Relaxed structures: P43212 ZnP2(001) on Cmcm NaAlF4(010)

3 cells of ZnP2(001) on 4 of NaAlF4(010), with [110] along [100]; the film is strained by +1.3% and −2.4% in the plane and +0.4% along its normal. The learned potential PET-MAD placed the film on the substrate, for up to three pairs of terminations. DFT then relaxed up to 6 Å on each side of the interface, with the rest of the substrate held and the rest of the film rigid, and the same atoms of each slab alone.

The interface (24 Al, 96 F, 24 Na, 48 P and 24 Zn atoms), relaxed in r2SCAN+rVV10:
216
Lattice="-7.2127 0 0 -3.6063 -10.4296 0 0 0 51.84" pbc="T T F"
F -7.214 -10.393 6.542
F -3.608 -10.393 6.542
Na -9.018 -6.513 6.534
Na -5.412 -6.513 6.534
F -7.214 -5.179 6.542
F -3.608 -5.179 6.542
Na -5.412 -1.298 6.534
Na -1.806 -1.298 6.534
F -7.213 -7.847 6.552
F -3.607 -7.847 6.552
F -7.214 -2.632 6.552
F -3.607 -2.632 6.552
Al -7.213 -9.125 7.757
Al -3.607 -9.125 7.757
Al -7.213 -3.911 7.757
Al -3.607 -3.911 7.757
F -9.017 -9.128 7.852
F -5.41 -9.128 7.852
F -5.41 -3.913 7.852
F -1.804 -3.913 7.852
F -7.215 -7.828 9.063
F -3.609 -7.828 9.063
F -7.213 -5.219 9.056
F -3.607 -5.219 9.056
F -7.215 -2.613 9.063
F -3.609 -2.613 9.063
F -7.213 -0.004 9.056
F -3.607 -0.004 9.056
F -9.016 -6.518 10.266
Al -7.212 -6.519 10.331
F -5.409 -6.518 10.266
Al -3.606 -6.519 10.331
Al -7.212 -1.304 10.331
F -5.409 -1.303 10.266
Al -3.606 -1.304 10.331
F -1.803 -1.303 10.266
F -7.213 -7.764 11.594
F -3.606 -7.764 11.594
F -7.213 -5.274 11.594
F -3.606 -5.274 11.594
F -7.213 -2.549 11.594
F -3.606 -2.549 11.594
F -7.213 -0.059 11.594
F -3.606 -0.059 11.594
Na -9.016 -9.126 11.947
Na -5.41 -9.126 11.947
Na -5.41 -3.911 11.947
Na -1.803 -3.911 11.947
Na -7.213 -6.518 13.562
Na -3.606 -6.518 13.562
Na -7.213 -1.304 13.562
Na -3.606 -1.304 13.562
F -9.016 -10.371 13.916
F -5.41 -10.371 13.916
F -9.016 -7.881 13.916
F -5.41 -7.881 13.916
F -5.41 -5.156 13.916
F -1.803 -5.156 13.916
F -5.41 -2.666 13.916
F -1.803 -2.666 13.916
Al -9.016 -9.126 15.179
F -7.213 -9.126 15.243
Al -5.41 -9.126 15.179
F -3.606 -9.126 15.243
F -7.213 -3.911 15.243
Al -5.41 -3.911 15.179
F -3.606 -3.911 15.243
Al -1.803 -3.911 15.179
F -9.016 -7.822 16.446
F -5.41 -7.822 16.446
F -5.41 -5.215 16.446
F -1.803 -5.215 16.446
F -5.41 -2.607 16.446
F -1.803 -2.607 16.446
F -5.41 0 16.446
F -1.803 0 16.446
F -7.213 -6.518 17.649
F -3.606 -6.518 17.649
F -7.213 -1.304 17.649
F -3.606 -1.304 17.649
Al -9.016 -6.518 17.713
Al -5.41 -6.518 17.713
Al -5.41 -1.304 17.713
Al -1.803 -1.304 17.713
F -9.016 -7.764 18.976
F -5.41 -7.764 18.976
F -9.016 -5.274 18.976
F -5.41 -5.274 18.976
F -5.41 -2.549 18.976
F -1.803 -2.549 18.976
F -5.41 -0.059 18.976
F -1.803 -0.059 18.976
Na -7.213 -9.126 19.33
Na -3.606 -9.126 19.33
Na -7.213 -3.911 19.33
Na -3.606 -3.911 19.33
Na -9.016 -6.518 20.945
Na -5.41 -6.518 20.945
Na -5.41 -1.304 20.945
Na -1.803 -1.304 20.945
F -7.213 -10.371 21.298
F -3.606 -10.371 21.298
F -7.213 -7.881 21.298
F -3.606 -7.881 21.298
F -7.213 -5.156 21.298
F -3.606 -5.156 21.298
F -7.213 -2.666 21.298
F -3.606 -2.666 21.298
F -5.412 -9.129 22.488
Al -7.192 -9.126 22.56
Al -3.633 -9.128 22.56
F -5.407 -3.956 22.611
Al -7.207 -3.917 22.558
Al -3.607 -3.903 22.558
F -1.8 -3.866 22.651
F -9.02 -9.126 22.757
F -7.057 -10.418 23.844
F -7.053 -7.832 23.839
F -3.78 -7.81 23.823
F -7.234 -5.264 23.771
F -3.678 -2.548 23.763
F -0.168 -0.025 23.814
F -3.575 -5.172 23.88
F -7.129 -2.649 23.881
F -9.03 -6.732 24.874
F -5.424 -1.04 24.937
Al -7.247 -6.511 25.109
Al -3.589 -6.515 25.133
F -1.806 -1.573 25.133
Al -7.205 -1.312 25.136
Al -3.632 -1.313 25.113
F -5.411 -6.308 25.178
Na -9.028 -9.162 26.088
F -7.476 -5.189 26.218
F -3.877 -2.637 26.215
F -7.203 -7.767 26.331
F -3.639 -7.787 26.32
Na -5.446 -4.157 26.34
F -3.527 -0.07 26.347
F -0.108 -0.037 26.31
Na -5.405 -9.086 26.407
F -3.375 -5.302 26.414
Na -1.844 -3.675 26.368
F -6.979 -2.521 26.422
P -9.346 -9.179 28.918
P -5.727 -5.723 28.862
P -2.127 -2.187 28.877
Zn -3.391 -5.683 29.04
Zn -7.004 -2.171 29.041
Zn -7.064 -9.141 29.269
P -9.684 -7.463 30.248
P -5.986 -7.36 30.218
P -6.069 -3.997 30.189
P -2.389 -3.9 30.154
P -6.014 -0.437 30.216
P -2.47 -0.54 30.284
P -4.222 -7.908 31.448
P -7.831 -4.416 31.397
P -4.243 -0.994 31.45
Zn -4.236 -10.271 31.602
Zn -7.847 -6.771 31.587
Zn -4.242 -3.358 31.555
Zn -7.723 -10.273 33.469
Zn -4.115 -6.79 33.479
Zn -7.722 -3.323 33.457
P -7.732 -7.914 33.622
P -4.126 -4.44 33.624
P -0.519 -0.967 33.633
P -9.491 -7.448 34.815
P -5.947 -7.408 34.84
P -5.885 -3.971 34.815
P -2.341 -3.932 34.84
P -5.947 -0.455 34.84
P -2.279 -0.495 34.815
P -10.046 -9.177 36.059
P -6.44 -5.701 36.059
P -2.834 -2.224 36.059
Zn -5.229 -9.17 36.223
Zn -8.835 -5.693 36.223
Zn -5.229 -2.217 36.223
Zn -8.822 -9.297 38.055
Zn -5.216 -5.821 38.055
Zn -1.609 -2.344 38.055
P -6.427 -9.297 38.227
P -2.82 -5.821 38.227
P -6.427 -2.344 38.227
P -5.939 -7.574 39.441
P -2.333 -4.098 39.441
P -5.939 -0.621 39.441
P -9.498 -7.549 39.471
P -5.892 -4.073 39.471
P -2.285 -0.596 39.471
P -7.732 -7.083 40.649
P -4.126 -3.606 40.649
P -0.52 -0.13 40.649
Zn -4.112 -8.207 40.824
Zn -7.719 -4.73 40.824
Zn -4.112 -1.254 40.824
Zn -7.812 -8.199 42.687
Zn -4.206 -4.723 42.687
Zn -0.6 -1.246 42.687
P -4.196 -7.066 42.839
P -7.803 -3.589 42.839
P -4.196 -0.113 42.839
P -9.642 -7.51 44.025
P -6.035 -4.034 44.025
P -2.429 -0.557 44.025
P -5.958 -7.651 44.068
P -2.352 -4.175 44.068
P -5.958 -0.698 44.068
Zn -3.412 -9.343 45.033
Zn -7.018 -5.867 45.033
Zn -3.412 -2.39 45.033
P -5.707 -9.308 45.441
P -2.101 -5.831 45.441
P -5.707 -2.355 45.441

The strained slab of P43212 ZnP2(001) alone (48 P and 24 Zn atoms), relaxed in r2SCAN+rVV10:
72
Lattice="-7.2127 0 0 -3.6063 -10.4296 0 0 0 30.24" pbc="T T F"
P -9.359 -9.183 6.797
P -5.753 -5.706 6.798
P -2.147 -2.23 6.797
Zn -7.063 -9.141 7.213
Zn -3.457 -5.665 7.213
Zn -7.064 -2.188 7.213
P -9.695 -7.508 8.214
P -6.014 -7.353 8.177
P -6.089 -4.031 8.214
P -2.408 -3.876 8.177
P -2.482 -0.555 8.214
P -6.014 -0.4 8.177
P -4.25 -7.923 9.405
P -7.856 -4.447 9.405
P -4.25 -0.97 9.405
Zn -4.262 -10.283 9.56
Zn -7.869 -6.807 9.56
Zn -4.262 -3.33 9.56
Zn -7.751 -10.279 11.443
Zn -4.145 -6.803 11.443
Zn -7.751 -3.326 11.443
P -7.763 -7.924 11.601
P -4.157 -4.447 11.601
P -0.55 -0.971 11.601
P -9.523 -7.455 12.787
P -5.979 -7.415 12.813
P -5.917 -3.978 12.787
P -2.373 -3.939 12.813
P -5.979 -0.462 12.813
P -2.311 -0.502 12.787
P -10.078 -9.184 14.031
P -6.472 -5.707 14.031
P -2.866 -2.231 14.031
Zn -5.261 -9.177 14.195
Zn -8.867 -5.7 14.195
Zn -5.261 -2.223 14.195
Zn -8.854 -9.304 16.027
Zn -5.248 -5.828 16.027
Zn -1.641 -2.351 16.027
P -6.459 -9.304 16.2
P -2.852 -5.828 16.2
P -6.459 -2.351 16.2
P -9.53 -7.556 17.443
P -5.971 -7.581 17.414
P -5.924 -4.079 17.443
P -2.365 -4.104 17.414
P -5.971 -0.628 17.414
P -2.317 -0.603 17.443
P -7.764 -7.09 18.621
P -4.158 -3.613 18.621
P -0.552 -0.137 18.621
Zn -4.144 -8.213 18.796
Zn -7.751 -4.737 18.796
Zn -4.144 -1.26 18.796
Zn -7.844 -8.206 20.659
Zn -4.238 -4.73 20.659
Zn -0.632 -1.253 20.659
P -4.228 -7.072 20.812
P -7.835 -3.596 20.812
P -4.228 -0.119 20.812
P -5.99 -7.658 22.041
P -9.674 -7.517 21.997
P -2.384 -4.181 22.041
P -6.067 -4.04 21.997
P -5.99 -0.705 22.041
P -2.461 -0.564 21.997
Zn -3.444 -9.35 23.005
Zn -7.05 -5.873 23.005
Zn -3.444 -2.397 23.005
P -5.739 -9.315 23.413
P -2.133 -5.838 23.413
P -5.739 -2.361 23.413
